Relaxed crystal structures

ScC3N5 (Imm2), relaxed in r2SCAN+rVV10:
{"group": "Imm2", "cell": {"a": 3.557, "b": 9.732, "c": 6.234}, "sites": [["Sc", "2a", 0, 0, 0], ["C", "2a", 0, 0, 0.4838], ["C", "4d", 0, 0.2353, 0.4133], ["N", "2a", 0, 0, 0.6821], ["N", "4d", 0, 0.1148, 0.3402], ["N", "4d", 0, 0.3514, 0.4719]]}

ScC3N5 (Pmma), relaxed in r2SCAN+rVV10:
{"group": "Pmma", "cell": {"a": 17.42, "b": 3.348, "c": 5.153}, "sites": [["Sc", "2a", 0, 0, 0], ["C", "2d", 0, 0.5, 0.5], ["N", "4j", -0.0165, 0.5, 0.2699], ["N", "4i", 0.1205, 0, 0.1135], ["C", "4i", 0.1838, 0, 0.1878], ["N", "2e", 0.25, 0, 0.2946]]}

ScC3N5 (P-1), relaxed in r2SCAN+rVV10:
{"group": "P-1", "cell": {"a": 6.349, "b": 5.045, "c": 33.342, "alpha": 96.38, "beta": 90.97, "gamma": 79.36}, "sites": [["Sc", "2i", 0.4782, 0.1267, 0.0501], ["Sc", "2i", 0.9654, 0.2451, 0.0927], ["Sc", "2i", 0.947, 0.4968, 0.1933], ["Sc", "2i", 0.4226, 0.6285, 0.2328], ["N", "2i", 0.7374, 0.3701, 0.0458], ["N", "2i", 0.6298, 0.7687, 0.0098], ["C", "2i", 0.6881, 0.568, 0.0272], ["N", "2i", 0.2247, 0.4506, 0.0767], ["N", "2i", 0.2177, 0.9207, 0.0652], ["C", "2i", 0.2212, 0.6856, 0.071], ["N", "2i", 0.8211, 0.6037, 0.1337], ["N", "2i", 0.7053, 0.0016, 0.0978], ["C", "2i", 0.7587, 0.8038, 0.1163], ["N", "2i", 0.2122, 0.73, 0.1842], ["N", "2i", 0.0817, 0.1386, 0.1518], ["C", "2i", 0.1513, 0.9341, 0.1676], ["N", "2i", 0.7006, 0.8221, 0.221], ["N", "2i", 0.6927, 0.299, 0.2139], ["C", "2i", 0.6968, 0.0603, 0.2174], ["N", "2i", 0.2878, 0.9681, 0.2719], ["N", "2i", 0.1815, 0.3835, 0.2393], ["C", "2i", 0.2312, 0.1721, 0.256], ["N", "2i", 0.5215, 0.4797, 0.3015], ["N", "2i", 0.5289, 0.4179, 0.332], ["N", "2i", -0.0236, 0.6949, 0.3233], ["N", "2i", -0.118, 0.8956, 0.3199], ["N", "2i", 0.4107, 0.9385, 0.3936], ["N", "2i", 0.5758, 0.9239, 0.4043], ["N", "2i", -0.0705, 0.3674, 0.4036], ["N", "2i", 0.0672, 0.4704, 0.4062], ["C", "2i", 0.1119, 0.2218, 0.5], ["C", "2i", 0.1119, 0.7218, 0.5], ["C", "2i", 0.4453, 0.3884, 0.5], ["C", "2i", 0.4452, 0.8885, 0.5], ["C", "2i", 0.7786, 0.5553, 0.5], ["C", "2i", 0.7786, 0.0553, 0.5001]]}

ScC3N5 (P-6), relaxed in r2SCAN+rVV10:
{"group": "P-6", "cell": {"a": 9.549, "c": 5.086}, "sites": [["Sc", "3j", 0.6, 0.1092, 0], ["C", "3j", 0.0354, 0.8864, 0], ["N", "3j", 0.0755, 0.7638, 0], ["N", "3j", 0.1583, 0.0385, 0], ["C", "3j", 0.2313, 0.8235, 0], ["N", "3j", 0.3716, 0.8784, 0], ["N", "6l", 0.4717, 0.2009, 0.26], ["C", "3k", 0.4715, 0.2009, 0.5]]}

ScC3N5 (P1), relaxed in r2SCAN+rVV10:
{"group": "P1", "cell": {"a": 6.351, "b": 5.051, "c": 33.861, "alpha": 96.13, "beta": 89.45, "gamma": 79.4}, "sites": [["Sc", "1a", 0.4782, 0.1267, 0.0501], ["Sc", "1a", 0.9594, 0.2459, 0.092], ["Sc", "1a", 0.9266, 0.4994, 0.1911], ["Sc", "1a", 0.3968, 0.6316, 0.2299], ["Sc", "1a", -0.4644, -0.1283, -0.0485], ["Sc", "1a", -0.9451, -0.2488, -0.0904], ["Sc", "1a", -0.9248, -0.5055, -0.1897], ["Sc", "1a", -0.3946, -0.6413, -0.2254], ["N", "1a", 0.7379, 0.3702, 0.0457], ["N", "1a", 0.6347, 0.7688, 0.0104], ["C", "1a", 0.6909, 0.5681, 0.0275], ["N", "1a", 0.221, 0.451, 0.076], ["N", "1a", 0.2154, 0.9212, 0.0651], ["C", "1a", 0.2182, 0.686, 0.0705], ["N", "1a", 0.8097, 0.6047, 0.1322], ["N", "1a", 0.6986, 0.0026, 0.097], ["C", "1a", 0.7496, 0.8048, 0.1151], ["N", "1a", 0.1932, 0.7324, 0.182], ["N", "1a", 0.0669, 0.141, 0.1503], ["C", "1a", 0.1345, 0.9366, 0.1657], ["N", "1a", 0.6762, 0.825, 0.2179], ["N", "1a", 0.6692, 0.3021, 0.2113], ["C", "1a", 0.6729, 0.0633, 0.2146], ["N", "1a", 0.2575, 0.9722, 0.2681], ["N", "1a", 0.154, 0.3879, 0.2364], ["C", "1a", 0.2024, 0.1763, 0.2526], ["N", "1a", -0.7235, -0.3719, -0.0443], ["N", "1a", -0.6214, -0.7704, -0.009], ["C", "1a", -0.677, -0.5698, -0.0261], ["N", "1a", -0.2069, -0.4524, -0.0743], ["N", "1a", -0.2015, -0.9233, -0.0637], ["C", "1a", -0.2042, -0.6878, -0.069], ["N", "1a", -0.7988, -0.6066, -0.1308], ["N", "1a", -0.6847, -0.005, -0.0958], ["C", "1a", -0.7371, -0.8068, -0.1139], ["N", "1a", -0.1934, -0.7291, -0.1776], ["N", "1a", -0.0558, -0.1462, -0.1488], ["C", "1a", -0.1288, -0.9382, -0.1628], ["N", "1a", -0.6767, -0.8345, -0.215], ["N", "1a", -0.672, -0.3158, -0.2133], ["C", "1a", -0.6745, -0.0744, -0.2141], ["N", "1a", -0.2584, -0.9728, -0.2639], ["N", "1a", -0.1581, -0.3986, -0.2346], ["C", "1a", -0.2063, -0.1832, -0.2499], ["N", "1a", 0.4879, 0.4849, 0.2975], ["N", "1a", 0.498, 0.4262, 0.3277], ["N", "1a", -0.0623, 0.7008, 0.3199], ["N", "1a", -0.1529, 0.8983, 0.3141], ["N", "1a", 0.4605, 0.935, 0.3886], ["N", "1a", 0.5867, 0.907, 0.4104], ["N", "1a", -0.0506, 0.3214, 0.3973], ["N", "1a", 0.0692, 0.4519, 0.4002], ["N", "1a", 0.5007, 0.4604, 0.4679], ["N", "1a", 0.6408, 0.4421, 0.4866], ["N", "1a", 0.0118, 0.8875, 0.48], ["N", "1a", 0.1306, 0.0123, 0.4747], ["N", "1a", 0.5317, 0.0027, 0.5445], ["N", "1a", 0.6854, 0.9739, 0.5592], ["N", "1a", 0.0533, 0.4382, 0.5564], ["N", "1a", 0.1798, 0.5582, 0.5554], ["C", "1a", -0.0239, 0.4009, 0.6507], ["C", "1a", -0.0238, 0.9009, 0.6505], ["C", "1a", 0.3094, 0.5678, 0.6511], ["C", "1a", 0.3096, 1.0678, 0.651], ["C", "1a", 0.643, 0.7342, 0.6504], ["C", "1a", 0.6431, 0.234, 0.6505], ["C", "1a", 0.8668, 0.6778, 0.6504], ["C", "1a", 0.8668, 0.1776, 0.6504], ["C", "1a", 0.5336, 0.5113, 0.6508], ["C", "1a", 0.5335, 0.0112, 0.6507], ["C", "1a", 0.2, 0.3448, 0.6511], ["C", "1a", 0.1999, 0.8448, 0.6509]]}

ScC6N9 (R32), no spin, relaxed in r2SCAN+rVV10:
{"group": "R32", "cell": {"a": 11.743, "c": 8.568}, "sites": [["Sc", "3a", 0, 0, 0], ["N", "18f", 0.0964, 0.1724, 0.1489], ["C", "18f", 0.1658, 0.2514, 0.2392], ["N", "9d", 0.5849, 0, 0]]}

C3N4 (P63/mmc), no spin, relaxed in r2SCAN+rVV10:
{"group": "P6_3/mmc", "cell": {"a": 7.087, "c": 6.327}, "sites": [["N", "2c", "1/3", "2/3", 0.25], ["N", "2b", 0, 0, 0.25], ["C", "6h", 0.1197, 0.2394, 0.25], ["C", "6h", 0.4455, 0.891, 0.25], ["N", "12j", 0.3353, 0.339, 0.25]]}

ScC3N5 (P21/c), relaxed in r2SCAN+rVV10:
{"group": "P2_1/c", "cell": {"a": 6.904, "b": 14.099, "c": 8.576, "beta": 124.83}, "sites": [["Sc", "4e", 0.0174, 0.0475, 0.3023], ["Sc", "4e", 0.4772, 0.1079, 0.8353], ["C", "4e", 0.2213, 0.1844, 0.2254], ["C", "4e", 0.2338, 0.2395, 0.9825], ["C", "4e", 0.244, 0.0759, 0.033], ["C", "4e", 0.2518, 0.5718, 0.0765], ["C", "4e", 0.2699, 0.7309, 0.1391], ["C", "4e", 0.2742, 0.6797, 0.8839], ["N", "4e", 0.2098, 0.1852, 0.3782], ["N", "4e", 0.2092, 0.0939, 0.1709], ["N", "4e", 0.2336, 0.2396, 0.6379], ["N", "4e", 0.237, 0.017, 0.6157], ["N", "4e", 0.2431, 0.5894, 0.9165], ["N", "4e", 0.2403, 0.6428, 0.1803], ["N", "4e", 0.2651, 0.1518, 0.9418], ["N", "4e", 0.2625, 0.5097, 0.4838], ["N", "4e", 0.2879, 0.6893, 0.7327], ["N", "4e", 0.2999, 0.7485, 0.4979]]}
